Relaxed structures: HfZr2Ru3

Films of HfZr2Ru3 with (10-10) faces were cut to different thicknesses. Each has the bulk's composition, and bare surfaces. Indices refer to the conventional cell of the ordered crystal (P-3m1). On the cubic axes of the simpler crystal in which Zr and Hf aren't told apart, (10-10) is of the type {211}. The in-plane lattice was held at the bulk's, and all atoms relaxed.

HfZr2Ru3 (P-3m1), relaxed in PBEsol:
{"group": "P-3m1", "cell": {"a": 4.557, "c": 11.176}, "sites": [["Hf", "2d", "1/3", "2/3", 0.1665], ["Ru", "2c", 0, 0, 0.2489], ["Ru", "2d", "1/3", "2/3", 0.4158], ["Ru", "2d", "1/3", "2/3", 0.917], ["Zr", "1a", 0, 0, 0], ["Zr", "1b", 0, 0, 0.5], ["Zr", "2d", "1/3", "2/3", 0.6676]]}

The (10-10) surface of HfZr2Ru3 (P-3m1), 3.9 Å film, relaxed in r2SCAN:
12
Lattice="4.5918 0 0 0 11.2642 0 0 0 15.6323" pbc="T T F"
Zr 0 7.574 6.512
Hf 0 1.907 6.576
Ru 0 4.566 6.835
Ru 0 10.233 6.777
Zr 2.296 0 7.816
Ru 2.296 2.804 7.815
Zr 2.296 5.632 7.816
Ru 2.296 8.46 7.817
Ru 0 6.698 8.798
Ru 0 1.031 8.855
Zr 0 3.69 9.12
Hf 0 9.357 9.056

The (10-10) surface of HfZr2Ru3 (P-3m1), 3.9 Å film, relaxed in PBEsol:
12
Lattice="4.5571 0 0 0 11.1766 0 0 0 15.6323" pbc="T T F"
Zr 0 7.513 6.523
Hf 0 1.89 6.574
Ru 0 4.538 6.834
Ru 0 10.159 6.782
Zr 2.279 0 7.816
Ru 2.279 2.786 7.815
Zr 2.279 5.588 7.816
Ru 2.279 8.391 7.818
Ru 0 6.639 8.799
Ru 0 1.017 8.85
Zr 0 3.663 9.109
Hf 0 9.286 9.059

The (10-10) surface of HfZr2Ru3 (P-3m1), 7.9 Å film, relaxed in r2SCAN:
24
Lattice="4.5918 0 0 0 11.2642 0 0 0 19.5808" pbc="T T F"
Hf 0 1.842 6.621
Zr 0 7.476 6.572
Ru 0 4.788 6.748
Ru 0 10.441 6.737
Zr 2.296 5.545 7.703
Zr 2.296 11.178 7.696
Ru 2.296 2.681 7.821
Ru 2.296 8.32 7.812
Ru 0 0.951 9.141
Ru 0 6.599 9.12
Zr 0 3.773 9.16
Hf 0 9.418 9.153
Hf 2.296 1.846 10.427
Zr 2.296 7.491 10.421
Ru 2.296 10.313 10.44
Ru 2.296 4.665 10.461
Ru 0 2.944 11.769
Ru 0 8.583 11.76
Zr 0 0.086 11.885
Zr 0 5.719 11.878
Ru 2.296 0.823 12.844
Ru 2.296 6.476 12.833
Zr 2.296 3.789 13.008
Hf 2.296 9.422 12.96

The (10-10) surface of HfZr2Ru3 (P-3m1), 7.9 Å film, relaxed in PBEsol:
24
Lattice="4.5571 0 0 0 11.1766 0 0 0 19.5808" pbc="T T F"
Hf 0 1.83 6.627
Zr 0 7.421 6.59
Ru 0 4.722 6.783
Ru 0 10.329 6.768
Zr 2.279 5.5 7.73
Zr 2.279 11.088 7.719
Ru 2.279 2.659 7.821
Ru 2.279 8.251 7.816
Ru 0 0.945 9.141
Ru 0 6.549 9.123
Zr 0 3.737 9.166
Hf 0 9.338 9.164
Hf 2.279 1.839 10.417
Zr 2.279 7.44 10.415
Ru 2.279 10.231 10.439
Ru 2.279 4.628 10.458
Ru 0 2.925 11.765
Ru 0 8.518 11.76
Zr 0 0.089 11.862
Zr 0 5.677 11.851
Ru 2.279 0.848 12.812
Ru 2.279 6.455 12.798
Zr 2.279 3.756 12.991
Hf 2.279 9.346 12.954

The (10-10) surface of HfZr2Ru3 (P-3m1), 11.8 Å film, relaxed in r2SCAN:
36
Lattice="4.5918 0 0 0 11.2642 0 0 0 23.5293" pbc="T T F"
Zr 0 7.467 6.537
Hf 0 1.832 6.585
Ru 0 4.817 6.743
Ru 0 10.459 6.733
Zr 2.296 5.565 7.703
Zr 2.296 11.193 7.694
Ru 2.296 2.679 7.816
Ru 2.296 8.32 7.812
Ru 0 0.951 9.133
Zr 0 3.755 9.104
Ru 0 6.601 9.121
Hf 0 9.399 9.103
Hf 2.296 1.866 10.419
Ru 2.296 4.692 10.444
Zr 2.296 7.519 10.414
Ru 2.296 10.333 10.439
Zr 0 0 11.765
Ru 0 2.806 11.766
Zr 0 5.632 11.765
Ru 0 8.458 11.763
Ru 2.296 0.931 13.09
Zr 2.296 3.745 13.115
Ru 2.296 6.572 13.085
Hf 2.296 9.398 13.11
Hf 0 1.865 14.426
Ru 0 4.664 14.408
Zr 0 7.509 14.425
Ru 0 10.313 14.396
Ru 2.296 2.945 15.717
Ru 2.296 8.585 15.713
Zr 2.296 0.071 15.835
Zr 2.296 5.699 15.827
Ru 0 0.805 16.796
Ru 0 6.447 16.786
Hf 0 9.432 16.944
Zr 0 3.797 16.992

The (10-10) surface of HfZr2Ru3 (P-3m1), 11.8 Å film, relaxed in PBEsol:
36
Lattice="4.5571 0 0 0 11.1766 0 0 0 23.5293" pbc="T T F"
Hf 0 1.824 6.612
Zr 0 7.416 6.575
Ru 0 4.747 6.79
Ru 0 10.349 6.776
Zr 2.279 5.518 7.741
Zr 2.279 11.103 7.729
Ru 2.279 2.659 7.837
Ru 2.279 8.253 7.835
Ru 0 0.947 9.146
Zr 0 3.721 9.131
Ru 0 6.551 9.134
Hf 0 9.321 9.13
Hf 2.279 1.852 10.429
Zr 2.279 7.458 10.426
Ru 2.279 10.252 10.447
Ru 2.279 4.657 10.451
Zr 0 0 11.765
Ru 0 2.786 11.766
Zr 0 5.588 11.765
Ru 0 8.391 11.764
Ru 2.279 0.925 13.083
Zr 2.279 3.718 13.104
Ru 2.279 6.52 13.078
Hf 2.279 9.325 13.1
Hf 0 1.856 14.399
Ru 0 4.626 14.395
Zr 0 7.455 14.398
Ru 0 10.23 14.383
Ru 2.279 2.924 15.695
Ru 2.279 8.518 15.692
Zr 2.279 0.074 15.8
Zr 2.279 5.659 15.788
Ru 0 6.43 16.739
Ru 0 0.827 16.754
Hf 0 9.353 16.917
Zr 0 3.761 16.955
